Relaxed structures: P21/c CaTiSiO5(100) on P-3m1 CaCd2Sb2(01-11)

2 cells of CaTiSiO5(100) on 3 of CaCd2Sb2(01-11), with [011] along [10-1-1]; the film is strained by −0.2% and −1.3% in the plane and +0.6% along its normal. The learned potential PET-MAD placed the film on the substrate, for up to three pairs of terminations. DFT then relaxed up to 6 Å on each side of the interface, with the rest of the substrate held and the rest of the film rigid, and the same atoms of each slab alone.

The interface (53 Ca, 42 Cd, 160 O, 42 Sb, 32 Si and 32 Ti atoms), relaxed in r2SCAN+rVV10:
361
Lattice="6.9986 8.5888 0 -6.9986 8.5888 0 0 0 64" pbc="T T F"
Sb -2.331 5.368 7.396
Sb 2.335 5.368 7.396
Sb 0.002 13.957 7.396
Cd 0 5.373 8.934
Cd -2.333 13.962 8.934
Cd 2.333 13.962 8.934
Cd -2.334 7.442 9.314
Cd 2.331 7.442 9.314
Cd -0.001 16.031 9.314
Ca -2.332 2.968 9.539
Ca 2.333 2.968 9.539
Ca 0.001 11.557 9.539
Sb -4.668 8.561 10.559
Sb -0.002 8.561 10.559
Sb 4.664 8.561 10.559
Sb -0.002 3.844 11.397
Sb -2.335 12.432 11.397
Sb 2.331 12.432 11.397
Cd -4.663 6.563 12.615
Cd 0.003 6.563 12.615
Cd 4.669 6.563 12.615
Ca 0 0.892 12.715
Ca -2.333 9.48 12.715
Ca 2.333 9.48 12.715
Cd -2.334 4.038 12.996
Cd 2.332 4.038 12.996
Cd -0.001 12.627 12.996
Sb -2.333 6.655 14.306
Sb 2.333 6.655 14.306
Sb 0 15.244 14.306
Sb -4.666 10.454 14.805
Sb 0 10.454 14.805
Sb 4.666 10.454 14.805
Cd -2.333 4.493 16.206
Cd 2.333 4.493 16.206
Cd 0 13.082 16.206
Ca -4.666 7.604 16.339
Ca 0 7.604 16.339
Ca 4.666 7.604 16.339
Cd 0 2.126 16.471
Cd -2.333 10.715 16.471
Cd 2.333 10.715 16.471
Sb 0 4.754 17.872
Sb -2.333 13.343 17.872
Sb 2.333 13.343 17.872
Sb -2.333 8.553 18.371
Sb 2.333 8.553 18.371
Sb 0 17.141 18.371
Cd 0 2.592 19.772
Cd -2.333 11.181 19.772
Cd 2.333 11.181 19.772
Ca -2.333 5.703 19.904
Ca 2.333 5.703 19.904
Ca 0 14.292 19.904
Cd -4.666 8.814 20.037
Cd 0 8.814 20.037
Cd 4.666 8.814 20.037
Sb -4.666 11.442 21.438
Sb 0 11.442 21.438
Sb 4.666 11.442 21.438
Sb -4.666 6.652 21.936
Sb 0 6.652 21.936
Sb 4.666 6.652 21.936
Cd -4.666 9.28 23.337
Cd 0 9.28 23.337
Cd 4.666 9.28 23.337
Ca 0 3.802 23.47
Ca -2.333 12.391 23.47
Ca 2.333 12.391 23.47
Cd -2.333 6.913 23.602
Cd 2.333 6.913 23.602
Cd 0 15.502 23.602
Sb 0 0.952 25.003
Sb -2.333 9.541 25.003
Sb 2.333 9.541 25.003
Sb -2.333 4.751 25.502
Sb 2.333 4.751 25.502
Sb 0 13.339 25.502
Ca -4.677 10.48 26.901
Ca 4.713 10.484 26.888
Cd -2.363 7.41 26.984
Cd 2.329 7.446 27.023
Ca -0.034 10.405 26.965
Cd -0.028 16.03 26.963
Cd 2.337 13.637 27.114
Cd -2.336 13.686 27.172
Cd -0.015 4.977 27.335
Sb -0.044 7.623 28.635
Sb -4.705 7.801 28.554
Sb 4.674 7.823 28.585
Sb 2.397 11.112 28.941
Sb -2.431 11.267 29.061
Sb 0.047 2.495 29.16
Cd 2.27 14.029 29.999
Cd -2.265 3.604 30.14
Cd 2.219 3.812 30.248
Cd 0.04 11.921 30.171
Cd -2.241 14.149 30.196
Cd -0.052 6.011 30.981
Ca -2.419 8.617 30.95
Ca 2.985 9.164 31.578
Ca 6.789 8.816 31.705
Sb 0.076 14.218 31.693
Sb -2.691 5.692 31.859
Sb 2.582 6.041 31.909
O 4.854 8.874 33.116
O -2.301 8.866 33.248
O 1.536 9.741 33.177
O 0.95 1.248 33.377
O 3.065 11.739 34.042
O -4.117 11.752 33.974
O -0.511 6.971 34.143
O -1.842 13.128 34.19
O -0.455 15.668 34.189
O 1.743 14.174 34.313
O -1.726 4.473 34.408
Ti 3.366 4.968 34.436
Si 5.167 7.899 34.431
Si 1.743 10.829 34.36
Ca -1.713 2.283 34.523
Si 1.6 2.265 34.478
Ti -3.551 4.967 34.511
Si -1.835 7.887 34.463
Ca -1.901 10.857 34.492
Ti -0.077 13.708 34.453
Ca -5.236 7.851 34.573
Ca 1.642 7.86 34.592
O 0.428 11.766 34.71
O 1.611 5.596 34.752
Ti -0.141 5.235 34.858
O 3.916 6.955 34.895
O -3.035 6.928 35.047
O 0.435 3.239 35.102
O -1.301 8.905 35.641
O 5.552 8.935 35.637
O -4.747 9.873 35.628
O 2.15 9.91 35.663
O 3.286 4.572 36.401
O 3.229 13.17 36.439
O -0.246 14.132 36.391
O -0.475 5.621 36.636
O -1.961 2.651 36.928
O -5.465 7.514 36.901
O 1.487 7.533 36.932
O -1.952 11.239 36.9
O 0.299 1.358 37.529
Ca 3.828 6.548 37.516
Ca -3.113 6.553 37.534
Ti -4.933 9.361 37.527
Ti -1.446 9.421 37.533
Ti 2.054 9.392 37.533
Ti 5.531 9.388 37.525
Si -3.161 12.14 37.535
Si 0.318 15.194 37.51
Ca 0.356 3.574 37.595
Si 0.313 6.669 37.648
O -3.191 8.772 37.563
O 3.779 8.768 37.587
O 0.296 9.998 37.581
Si 3.831 12.14 37.554
Ca 0.359 12.205 37.562
O 6.085 7.52 38.074
O -4.39 11.224 38.114
O 2.605 11.23 38.138
O -0.887 7.591 38.219
O -2.535 4.531 38.686
O 1.008 5.644 38.687
O -2.532 13.12 38.673
O 0.946 14.228 38.661
O -5.16 8.828 39.439
O 1.839 8.828 39.439
O -1.663 9.949 39.44
O 5.336 9.949 39.44
O 0.181 3.276 39.929
O -3.315 6.915 39.932
O 3.683 6.915 39.932
O 0.181 11.865 39.929
Si -1.012 2.356 40.557
O 2.489 4.483 40.564
Ti -2.767 5.09 40.56
Ti 0.733 5.099 40.558
O -1.01 5.706 40.565
Si -4.511 7.833 40.557
Si 2.488 7.833 40.557
Ca -1.02 7.94 40.56
Ca 5.978 7.94 40.56
Ca -4.518 10.836 40.559
Ca 2.481 10.836 40.559
Si -1.012 10.945 40.557
O 2.489 13.071 40.564
Ti -2.767 13.679 40.56
Ti 0.733 13.688 40.558
O -1.01 14.295 40.565
O -2.209 3.268 41.186
O 1.292 6.919 41.186
O -2.209 11.857 41.186
O 1.292 15.508 41.186
O -0.356 1.363 41.674
O -3.857 8.828 41.674
O 3.142 8.828 41.674
O -0.356 9.952 41.674
O 0.532 4.534 42.459
O -2.97 5.654 42.46
O 4.028 5.654 42.46
O 0.532 13.123 42.459
O -1.126 7.57 42.947
O 5.872 7.57 42.947
O -4.623 11.21 42.949
O 2.376 11.21 42.949
Ti -0.561 0.8 43.571
Si 1.181 3.539 43.576
Ca -2.322 3.646 43.575
Ca 1.179 6.542 43.574
Si -2.319 6.65 43.576
Si 4.68 6.65 43.576
O -5.818 8.777 43.573
O 1.18 8.777 43.573
Ti -4.062 9.389 43.573
Ti -0.561 9.389 43.571
Ti 2.937 9.389 43.573
O -2.319 10 43.574
O 4.68 10 43.574
Si 1.181 12.128 43.576
Ca -2.322 12.235 43.575
Ca 1.179 15.131 43.574
O -0.015 2.624 44.203
O -3.516 7.564 44.203
O 3.482 7.564 44.203
O -0.015 11.213 44.203
O 1.834 4.533 44.694
O -1.663 5.657 44.693
O 1.834 13.122 44.694
O -1.663 14.246 44.693
O -0.777 8.828 45.47
O 6.222 8.828 45.47
O -4.279 9.949 45.472
O 2.72 9.949 45.472
O -2.435 3.276 45.961
O 1.068 6.915 45.964
O -2.435 11.865 45.961
O 1.068 15.504 45.964
Ca -0.135 2.248 46.591
O -0.127 4.483 46.596
Ti -1.882 5.099 46.589
Ti 1.616 5.09 46.591
O -3.626 5.706 46.596
O 3.373 5.706 46.596
Si -0.128 7.833 46.589
Ca -3.636 7.94 46.592
Ca 3.362 7.94 46.592
Ca -0.135 10.836 46.591
Si -3.628 10.945 46.588
Si 3.371 10.945 46.588
O -0.127 13.071 46.596
Ti -1.882 13.688 46.589
Ti 1.616 13.679 46.591
Si -0.128 16.422 46.589
O 2.174 3.268 47.218
O -1.324 6.919 47.218
O 2.174 11.857 47.218
O -1.324 15.508 47.218
O -6.473 8.828 47.706
O 0.526 8.828 47.706
O -2.971 9.952 47.705
O 4.027 9.952 47.705
O -2.084 4.534 48.49
O 1.413 5.654 48.491
O -2.084 13.123 48.49
O 1.413 14.243 48.491
O -0.24 2.621 48.981
O -3.742 7.57 48.978
O 3.257 7.57 48.978
O -0.24 11.21 48.981
Ti 0.321 0.8 49.605
Si -1.435 3.539 49.608
Ca 2.061 3.646 49.606
Ca -1.437 6.542 49.605
Si -4.934 6.65 49.607
Si 2.064 6.65 49.607
O -1.435 8.777 49.605
O 5.563 8.777 49.605
Ti -3.177 9.389 49.603
Ti 0.321 9.389 49.605
Ti 3.822 9.389 49.603
O -4.934 10 49.605
O 2.064 10 49.605
Si -1.435 12.128 49.608
Ca 2.061 12.235 49.606
Ca -1.437 15.131 49.605
O -6.132 7.564 50.235
O 0.866 7.564 50.235
O -2.631 11.213 50.235
O 4.368 11.213 50.235
O -0.782 4.533 50.725
O -4.279 5.657 50.725
O 2.72 5.657 50.725
O -0.781 13.122 50.725
O 0.104 1.36 51.503
O -3.393 8.828 51.502
O 3.606 8.828 51.502
O 0.104 9.949 51.503
O 1.948 3.267 51.987
O -1.549 6.924 51.988
O 5.45 6.924 51.988
O 1.948 11.856 51.987
Si 0.726 2.394 52.589
O -2.744 4.491 52.572
O 0.756 5.697 52.573
Si -2.773 7.795 52.589
Si 4.225 7.795 52.589
Ca -6.271 7.908 52.598
Ca 0.727 7.908 52.598
Ca -2.77 10.867 52.598
Ca 4.228 10.867 52.598
Si 0.726 10.983 52.589
O -2.744 13.079 52.572
O 0.756 14.286 52.573
Ti -1.007 5.077 52.659
Ti 2.494 5.112 52.657
Ti -1.007 13.666 52.659
Ti 2.494 13.701 52.657
O -0.474 3.241 53.282
O -3.973 6.948 53.281
O 3.025 6.948 53.281
O -0.474 11.83 53.282
O -2.11 8.821 53.711
O 4.889 8.821 53.711
O -5.608 9.956 53.709
O 1.391 9.956 53.709
O 2.341 4.515 54.453
O -1.163 5.676 54.453
O 2.341 13.104 54.453
O -1.163 14.265 54.453
O 0.561 7.745 55.013
O -2.936 11.035 55.011
O 4.062 11.035 55.011
O 0.561 16.334 55.013
Ti -2.312 9.204 55.508
Ti 4.686 9.204 55.508
Ti -5.811 9.573 55.506
Ti 1.188 9.573 55.506
Si -0.525 6.654 55.619
Si -4.024 12.122 55.618
Si 2.974 12.123 55.618
Si -0.525 15.243 55.619
Ca -0.814 3.751 55.862
Ca -4.314 6.434 55.867
Ca 2.685 6.434 55.867
Ca -0.814 12.34 55.862
O -0.658 1.352 56.031
O -4.157 8.837 56.031
O 2.842 8.837 56.031
O -0.658 9.941 56.031
O 1.633 2.709 56.131
O -1.864 7.479 56.136
O 5.135 7.479 56.136
O 1.633 11.298 56.131
O -3.201 4.496 56.582
O 0.301 5.691 56.579
O -3.201 13.085 56.582
O 0.3 14.28 56.579

The strained slab of P21/c CaTiSiO5(100) alone (32 Ca, 160 O, 32 Si and 32 Ti atoms), relaxed in r2SCAN+rVV10:
256
Lattice="6.9986 8.5888 0 -6.9986 8.5888 0 0 0 36" pbc="T T F"
O 0.781 1.383 6.496
O -2.72 8.785 6.497
O 4.279 8.785 6.497
O 0.781 9.971 6.495
O -0.571 6.988 6.944
O -4.069 11.769 6.944
O 2.93 11.769 6.943
O -0.57 15.577 6.944
O -1.776 4.529 7.062
O 1.724 5.639 7.062
O -1.776 13.119 7.062
O 1.724 14.227 7.062
Ca -1.611 2.132 7.216
Ca -5.11 8.036 7.216
Ca 1.89 8.036 7.216
Ca -1.612 10.721 7.217
Si 1.595 2.351 7.463
Si -1.906 7.818 7.465
Si 5.093 7.818 7.465
Si 1.594 10.939 7.463
Ti -3.608 4.895 7.566
Ti 3.391 4.895 7.566
Ti -0.109 5.274 7.565
Ti -0.109 13.862 7.565
O 0.503 3.433 8.072
O -2.996 6.734 8.074
O 4.003 6.735 8.074
O 0.502 12.021 8.072
O -1.265 8.793 8.629
O 5.734 8.793 8.629
O -4.766 9.965 8.629
O 2.233 9.965 8.629
O 3.177 4.513 9.366
O -0.321 5.654 9.365
O 3.177 13.101 9.366
O -0.321 14.243 9.365
O -1.956 2.639 9.792
O -5.456 7.529 9.79
O 1.543 7.529 9.79
O -1.956 11.228 9.792
Ti -4.926 9.367 10.427
Ti -1.427 9.39 10.428
Ti 2.073 9.367 10.427
Ti 5.572 9.39 10.428
O 0.31 1.4 10.506
Ca 0.327 3.611 10.479
Ca -3.174 6.556 10.48
Ca 3.825 6.557 10.48
Si 0.347 6.676 10.487
O -3.19 8.767 10.504
O 3.809 8.767 10.504
O 0.31 9.989 10.505
Si -3.152 12.08 10.488
Si 3.846 12.08 10.488
Ca 0.328 12.199 10.479
Si 0.347 15.265 10.487
O -0.875 7.547 11.098
O 6.123 7.547 11.098
O -4.375 11.209 11.098
O 2.624 11.209 11.098
O -2.517 4.528 11.568
O 0.984 5.64 11.567
O -2.517 13.117 11.568
O 0.984 14.229 11.567
O -5.157 8.817 12.354
O 1.842 8.817 12.354
O -1.66 9.937 12.355
O 5.338 9.937 12.355
O 0.184 3.265 12.844
O -3.313 6.903 12.847
O 3.686 6.903 12.847
O 0.184 11.854 12.844
Si -1.01 2.345 13.472
O 2.492 4.471 13.479
Ti -2.764 5.079 13.475
Ti 0.736 5.088 13.473
O -1.007 5.695 13.48
Si -4.508 7.822 13.472
Si 2.49 7.822 13.472
Ca -1.018 7.929 13.475
Ca 5.981 7.929 13.475
Ca -4.515 10.825 13.474
Ca 2.483 10.825 13.474
Si -1.01 10.933 13.472
O 2.492 13.06 13.479
Ti -2.764 13.668 13.475
Ti 0.736 13.677 13.473
O -1.007 14.283 13.48
O -2.207 3.257 14.101
O 1.295 6.908 14.101
O -2.207 11.846 14.101
O 1.295 15.497 14.101
O -0.353 1.352 14.588
O -3.855 8.816 14.589
O 3.144 8.816 14.589
O -0.353 9.941 14.588
O 0.534 4.523 15.373
O -2.968 5.643 15.375
O 4.031 5.643 15.375
O 0.534 13.111 15.373
O -1.124 7.558 15.861
O 5.875 7.558 15.861
O -4.62 11.199 15.864
O 2.379 11.199 15.864
Ti -0.559 0.789 16.486
Si 1.184 3.528 16.491
Ca -2.319 3.635 16.49
Ca 1.182 6.531 16.489
Si -2.316 6.639 16.491
Si 4.683 6.639 16.491
O -5.816 8.766 16.488
O 1.183 8.766 16.488
Ti -4.059 9.378 16.488
Ti -0.559 9.378 16.486
Ti 2.94 9.378 16.488
O -2.316 9.989 16.489
O 4.683 9.989 16.489
Si 1.184 12.117 16.491
Ca -2.319 12.223 16.49
Ca 1.182 15.12 16.489
O -0.012 2.613 17.118
O -3.514 7.553 17.118
O 3.485 7.552 17.118
O -0.012 11.201 17.118
O 1.837 4.522 17.609
O -1.66 5.646 17.608
O 1.837 13.111 17.609
O -1.66 14.235 17.608
O -0.774 8.817 18.385
O 6.225 8.817 18.385
O -4.276 9.937 18.387
O 2.723 9.937 18.387
O -2.432 3.265 18.876
O 1.07 6.903 18.879
O -2.432 11.854 18.876
O 1.07 15.492 18.879
Ca -0.133 2.236 19.506
O -0.124 4.471 19.511
Ti -1.88 5.088 19.504
Ti 1.619 5.079 19.506
O -3.623 5.695 19.511
O 3.375 5.695 19.511
Si -0.126 7.822 19.503
Ca -3.634 7.929 19.507
Ca 3.365 7.929 19.507
Ca -0.133 10.825 19.506
Si -3.625 10.933 19.503
Si 3.373 10.933 19.503
O -0.124 13.06 19.511
Ti -1.88 13.676 19.504
Ti 1.618 13.668 19.506
Si -0.126 16.411 19.503
O 2.176 3.257 20.133
O -1.321 6.908 20.133
O 2.176 11.846 20.133
O -1.321 15.497 20.133
O -6.47 8.816 20.621
O 0.528 8.816 20.621
O -2.969 9.941 20.62
O 4.03 9.941 20.62
O -2.082 4.523 21.405
O 1.415 5.643 21.406
O -2.082 13.111 21.405
O 1.415 14.232 21.406
O -0.237 2.61 21.896
O -3.74 7.558 21.893
O 3.259 7.558 21.893
O -0.237 11.199 21.896
Ti 0.324 0.789 22.52
Si -1.432 3.528 22.522
Ca 2.063 3.635 22.521
Ca -1.434 6.531 22.52
Si -4.932 6.639 22.522
Si 2.067 6.639 22.522
O -1.433 8.766 22.52
O 5.566 8.766 22.52
Ti -3.175 9.378 22.518
Ti 0.324 9.378 22.52
Ti 3.824 9.378 22.518
O -4.932 9.989 22.52
O 2.067 9.989 22.52
Si -1.432 12.117 22.522
Ca 2.063 12.223 22.521
Ca -1.434 15.12 22.52
O -6.13 7.553 23.15
O 0.869 7.552 23.15
O -2.628 11.201 23.15
O 4.37 11.201 23.15
O -0.779 4.522 23.64
O -4.276 5.646 23.64
O 2.723 5.646 23.64
O -0.779 13.111 23.64
O 0.107 1.349 24.418
O -3.39 8.817 24.417
O 3.609 8.817 24.417
O 0.107 9.937 24.418
O 1.951 3.256 24.902
O -1.546 6.912 24.903
O 5.453 6.912 24.903
O 1.951 11.845 24.902
Si 0.728 2.383 25.504
O -2.741 4.479 25.487
O 0.758 5.685 25.488
Si -2.771 7.783 25.504
Si 4.228 7.783 25.504
Ca -6.269 7.897 25.513
Ca 0.73 7.897 25.513
Ca -2.768 10.855 25.513
Ca 4.231 10.855 25.513
Si 0.728 10.972 25.504
O -2.741 13.068 25.487
O 0.758 14.274 25.488
Ti -1.004 5.066 25.574
Ti 2.496 5.101 25.572
Ti -1.004 13.654 25.574
Ti 2.496 13.689 25.572
O -0.471 3.23 26.197
O -3.971 6.937 26.196
O 3.028 6.937 26.196
O -0.472 11.819 26.197
O -2.107 8.809 26.626
O 4.891 8.809 26.626
O -5.605 9.944 26.623
O 1.393 9.944 26.623
O 2.344 4.503 27.368
O -1.16 5.665 27.368
O 2.344 13.092 27.368
O -1.16 14.254 27.368
O 0.563 7.733 27.928
O -2.934 11.024 27.926
O 4.065 11.024 27.926
O 0.563 16.322 27.928
Ti -2.31 9.193 28.422
Ti 4.689 9.193 28.422
Ti -5.808 9.561 28.421
Ti 1.191 9.561 28.421
Si -0.523 6.643 28.534
Si -4.022 12.111 28.533
Si 2.977 12.111 28.533
Si -0.523 15.232 28.534
Ca -0.811 3.74 28.777
Ca -4.311 6.423 28.782
Ca 2.687 6.423 28.782
Ca -0.811 12.329 28.777
O -0.656 1.341 28.945
O -4.154 8.826 28.946
O 2.844 8.826 28.946
O -0.656 9.93 28.945
O 1.636 2.698 29.046
O 1.636 11.287 29.046
O -1.861 7.468 29.051
O 5.137 7.468 29.051
O -3.198 4.485 29.497
O 0.303 5.68 29.494
O -3.198 13.074 29.497
O 0.303 14.268 29.494
